Relaxed structures: I4/mmm In(001) on Fm-3m PtSn2(111)

5 cells of In(001) on 3 of PtSn2(111), with [110] along [10-1]; the film is strained by +1.4% and −2.4% in the plane and +1.4% along its normal. The learned potential PET-MAD placed the film on the substrate, for up to three pairs of terminations. DFT then relaxed up to 6 Å on each side of the interface, with the rest of the substrate held and the rest of the film rigid, and the same atoms of each slab alone.

The interface (In25Pt12Sn24), relaxed in r2SCAN+rVV10:
61
Lattice="4.5643 0 0 -2.2822 11.8585 0 0 0 38.4" pbc="T T F"
Sn -0.001 2.623 6.641
Sn 2.281 6.576 6.641
Sn -0.001 10.529 6.641
Pt 2.283 3.944 7.744
Pt 0 7.897 7.744
Pt 2.283 11.85 7.744
Sn 2.284 1.31 8.523
Sn 0.002 5.263 8.523
Sn 2.284 9.216 8.523
Sn 2.282 3.951 10.451
Sn -0.001 7.904 10.451
Sn 2.282 11.857 10.451
Pt 2.282 1.318 11.367
Pt 0 5.27 11.367
Pt 2.282 9.223 11.367
Sn 0 2.635 12.299
Sn 2.282 6.588 12.299
Sn 0 10.541 12.299
Sn 2.282 1.318 14.162
Sn 0 5.27 14.162
Sn 2.282 9.223 14.162
Pt 0.015 2.633 15.09
Pt 2.291 6.588 15.11
Pt -0.016 10.531 15.1
Sn 4.54 0 16.024
Sn 2.304 3.97 16.036
Sn 0.016 7.89 16.052
Sn 0.054 2.658 17.886
Sn -0.054 10.486 17.904
Sn 2.305 6.603 17.958
Pt 2.257 11.85 18.733
Pt 2.362 3.965 18.756
Pt -0.008 7.883 18.795
Sn 2.301 1.286 19.707
Sn 0.158 5.271 19.899
Sn 2.096 9.307 19.928
In 0.156 0.333 21.616
In 2.836 3.566 21.567
In -0.615 7.775 21.656
In 0.278 10.445 22.663
In 1.637 6.081 22.788
In 0.567 2.788 23.412
In 2.792 1.256 24.716
In -0.817 5.178 24.651
In -1.895 10.689 24.688
In 0.628 8.162 24.796
In 0.79 1.04 27.12
In 3.072 3.412 27.12
In 0.79 5.784 27.12
In -1.492 8.156 27.12
In 0.79 10.527 27.12
In 3.072 1.035 29.476
In 0.79 3.406 29.476
In 3.072 5.778 29.476
In 0.79 8.15 29.476
In -1.492 10.521 29.476
In 0.79 1.04 31.853
In 3.073 3.411 31.853
In 0.79 5.783 31.853
In -1.492 8.155 31.853
In 0.79 10.526 31.853

The strained slab of I4/mmm In(001) alone (In25), relaxed in r2SCAN+rVV10:
25
Lattice="4.5643 0 0 -2.2822 11.8585 0 0 0 23.04" pbc="T T F"
In 0.813 0.973 6.725
In 3.095 3.345 6.725
In 0.813 5.716 6.724
In -1.47 8.088 6.724
In 0.813 10.46 6.725
In 3.095 0.972 9.089
In 0.812 3.343 9.089
In 3.095 5.715 9.089
In 0.813 8.087 9.089
In -1.47 10.458 9.089
In 0.813 0.972 11.52
In 3.095 3.343 11.52
In 0.813 5.715 11.52
In -1.469 8.087 11.52
In 0.813 10.459 11.52
In 3.095 0.966 13.876
In 0.813 3.338 13.876
In 3.095 5.709 13.876
In 0.813 8.081 13.876
In -1.47 10.453 13.876
In 0.813 0.971 16.253
In 3.095 3.342 16.253
In 0.813 5.714 16.253
In -1.469 8.086 16.253
In 0.813 10.457 16.253
